Relaxed structures from a DFT study of interstitial H at the coherent twin boundary on (111) in CdTe (F-43m)

They can include metastable forms and reference structures, such as a clean host or a free molecule. Learned potentials proposed many of the starting structures, and made any amorphous part.

A guest at one site (Cd120HTe120, charge +1), relaxed in r2SCAN:
241
Lattice="13.9106 -8.0313 0 0 16.0625 0 0 0 37.8799" pbc="T T T"
Te 6.957 -4.012 2.822
Te 11.593 -4.011 2.822
Te 0.001 0.005 2.822
Te 4.638 0.005 2.825
Te 9.275 0.005 2.822
Te 2.321 4.019 2.824
Te 6.956 4.019 2.824
Te 11.594 4.021 2.822
Te -0.001 8.037 2.82
Te 4.638 8.034 2.82
Te 9.278 8.037 2.82
Te 2.319 12.05 2.822
Cd 2.317 6.699 3.749
Cd 6.96 6.699 3.749
Cd 9.276 -5.349 3.757
Cd 2.319 -1.335 3.753
Cd 6.958 -1.335 3.753
Cd 11.593 -1.334 3.756
Cd 0.001 2.682 3.754
Cd 4.638 2.681 3.761
Cd 9.276 2.682 3.754
Cd 11.594 6.697 3.756
Cd 0.001 10.713 3.757
Cd 4.638 10.711 3.751
Te 9.277 -5.348 6.605
Te 13.909 -5.348 6.602
Te 2.318 -1.336 6.602
Te 6.959 -1.336 6.602
Te 11.593 -1.333 6.604
Te 4.638 2.685 6.613
Te 9.278 2.684 6.602
Te 2.312 6.703 6.597
Te 6.965 6.703 6.597
Te 11.595 6.699 6.604
Te 0 10.714 6.605
Te 4.638 10.708 6.598
Cd 11.593 -6.688 7.542
Cd 4.638 -2.677 7.522
Cd 9.278 -2.673 7.543
Cd 2.313 1.341 7.527
Cd 6.963 1.341 7.528
Cd 11.594 1.343 7.542
Cd -0.001 5.36 7.539
Cd 4.638 5.377 7.513
Cd 9.278 5.36 7.539
Cd 2.319 9.378 7.54
Cd 6.958 9.378 7.54
Cd -0.001 13.39 7.543
Te 11.593 -6.687 10.397
Te 9.278 -2.671 10.399
Te 13.904 -2.668 10.396
Te 2.296 1.332 10.393
Te 6.98 1.332 10.393
Te 11.594 1.344 10.397
Te 4.638 5.406 10.375
Te 9.283 5.364 10.396
Te 13.909 5.36 10.399
Te 2.317 9.38 10.395
Te 6.96 9.38 10.395
Te 4.638 13.364 10.383
Cd 4.638 2.693 11.13
Cd 9.276 -5.348 11.335
Cd 13.896 -5.335 11.335
Cd 6.94 -1.355 11.299
Cd 11.589 -1.327 11.346
Cd 9.29 2.696 11.335
Cd 2.299 6.708 11.333
Cd 6.977 6.708 11.333
Cd 11.597 6.705 11.346
Cd 0 10.714 11.335
Cd 2.337 14.707 11.299
Cd 4.638 10.691 11.352
Te 4.638 3.081 14.046
Te 9.298 -5.36 14.18
Te 13.896 -5.362 14.185
Te 7.021 -1.371 14.166
Te 11.592 -1.34 14.19
Te 9.29 2.669 14.185
Te 13.889 2.671 14.18
Te 2.312 6.744 14.182
Te 6.964 6.744 14.182
Te 11.595 6.691 14.19
Te 4.638 10.725 14.194
Te 2.255 14.692 14.166
H 4.638 1.504 14.607
Cd 2.286 12 15.149
Cd 6.99 12 15.149
Cd 11.588 -4.006 15.159
Cd 9.31 0.013 15.189
Cd 13.889 0.013 15.158
Cd 11.599 4.024 15.159
Cd 2.159 4.124 15.213
Cd 7.118 4.124 15.214
Cd 9.298 8.044 15.158
Cd 13.877 8.044 15.189
Cd 4.638 8.057 15.163
Cd 4.638 -0.693 15.396
Te 6.953 -4.013 17.985
Te 11.598 -4.021 17.99
Te 9.297 -0.017 18.005
Te 2.32 4.016 18.013
Te 6.956 4.016 18.013
Te 11.589 4.011 17.99
Te 0.006 8.029 17.989
Te 4.638 8.04 17.99
Te 9.27 8.029 17.989
Te 13.89 8.015 18.005
Te 2.323 12.049 17.985
Te 4.638 0 18.071
Cd 9.278 -2.701 18.957
Cd 13.9 -2.671 18.964
Cd 2.263 1.338 18.96
Cd 7.013 1.338 18.96
Cd 11.611 1.341 18.959
Cd 13.909 5.331 18.957
Cd 4.638 5.377 18.957
Cd 9.286 5.361 18.964
Cd 2.318 9.373 18.951
Cd 6.958 9.373 18.951
Cd 11.576 9.372 18.959
Cd 4.638 13.349 19.003
Te 9.277 -2.682 21.783
Te 2.32 1.337 21.783
Te 6.956 1.337 21.783
Te 11.595 1.337 21.785
Te 0.001 5.352 21.788
Te 4.638 5.356 21.781
Te 9.275 5.352 21.788
Te 2.318 9.369 21.779
Te 6.958 9.369 21.779
Te 11.592 9.368 21.785
Te -0.001 13.381 21.783
Te 4.638 13.375 21.814
Cd 13.909 -5.356 22.739
Cd 6.965 -1.341 22.741
Cd 11.593 -1.34 22.739
Cd 4.638 2.681 22.735
Cd 9.278 2.675 22.739
Cd 2.318 6.695 22.737
Cd 6.958 6.695 22.737
Cd 11.594 6.691 22.739
Cd 0.002 10.705 22.742
Cd 4.638 10.69 22.748
Cd 9.274 10.705 22.742
Cd 2.311 14.722 22.741
Te 9.275 -5.356 25.569
Te 2.318 -1.339 25.569
Te 6.958 -1.339 25.569
Te 11.593 -1.34 25.567
Te 0.001 2.675 25.567
Te 4.638 2.676 25.563
Te 9.275 2.675 25.567
Te 2.32 6.692 25.565
Te 6.956 6.692 25.565
Te 11.593 6.692 25.567
Te 0.001 10.707 25.569
Te 4.638 10.704 25.574
Cd 6.957 -4.016 26.522
Cd 11.593 -4.016 26.521
Cd -0.001 -0.001 26.524
Cd 4.638 0 26.52
Cd 9.276 -0.001 26.524
Cd 2.319 4.015 26.519
Cd 6.956 4.015 26.519
Cd 11.593 4.015 26.521
Cd 0.001 8.029 26.522
Cd 4.638 8.027 26.526
Cd 9.274 8.029 26.522
Cd 2.319 12.046 26.522
Te 6.957 -4.015 29.36
Te 11.594 -4.016 29.358
Te 0.001 0 29.361
Te 4.638 0.001 29.357
Te 9.275 0 29.361
Te 2.32 4.016 29.357
Te 6.956 4.016 29.357
Te 11.593 4.016 29.358
Te 0.002 8.031 29.359
Te 4.638 8.03 29.362
Te 9.275 8.031 29.359
Te 2.32 12.048 29.36
Cd 9.275 -5.354 30.304
Cd 2.32 -1.338 30.305
Cd 6.956 -1.338 30.305
Cd 11.594 -1.339 30.305
Cd 0.002 2.678 30.305
Cd 4.638 2.677 30.304
Cd 9.275 2.678 30.305
Cd 2.319 6.692 30.306
Cd 6.957 6.692 30.306
Cd 11.593 6.693 30.305
Cd 0.001 10.709 30.304
Cd 4.638 10.709 30.305
Te 9.275 -5.353 33.14
Te 2.32 -1.337 33.141
Te 6.956 -1.337 33.141
Te 11.594 -1.337 33.141
Te 0.002 2.679 33.14
Te 4.638 2.678 33.14
Te 9.274 2.679 33.14
Te 2.32 6.694 33.141
Te 6.957 6.694 33.141
Te 11.593 6.694 33.141
Te 0.001 10.71 33.14
Te 4.638 10.71 33.141
Cd 11.594 -6.691 34.08
Cd 4.638 -2.675 34.082
Cd 9.275 -2.675 34.081
Cd 2.32 1.34 34.082
Cd 6.956 1.34 34.082
Cd 11.593 1.34 34.08
Cd 0.001 5.355 34.083
Cd 4.638 5.355 34.081
Cd 9.275 5.355 34.083
Cd 2.32 9.371 34.08
Cd 6.957 9.371 34.08
Cd 0.001 13.387 34.081
Te 11.594 -6.689 36.92
Te 4.638 -2.674 36.923
Te 9.275 -2.674 36.921
Te 2.32 1.341 36.922
Te 6.956 1.341 36.922
Te 11.593 1.342 36.92
Te 0.002 5.357 36.923
Te 4.638 5.356 36.921
Te 9.274 5.357 36.923
Te 2.32 9.373 36.92
Te 6.957 9.373 36.92
Te 0.001 13.388 36.921
Cd 6.957 -4.013 37.857
Cd 11.593 -4.012 37.858
Cd 0.001 0.003 37.858
Cd 4.638 0.004 37.86
Cd 9.275 0.003 37.858
Cd 2.321 4.018 37.86
Cd 6.956 4.018 37.86
Cd 11.594 4.019 37.858
Cd 0.001 8.035 37.856
Cd 4.638 8.034 37.856
Cd 9.276 8.035 37.856
Cd 2.319 12.05 37.857
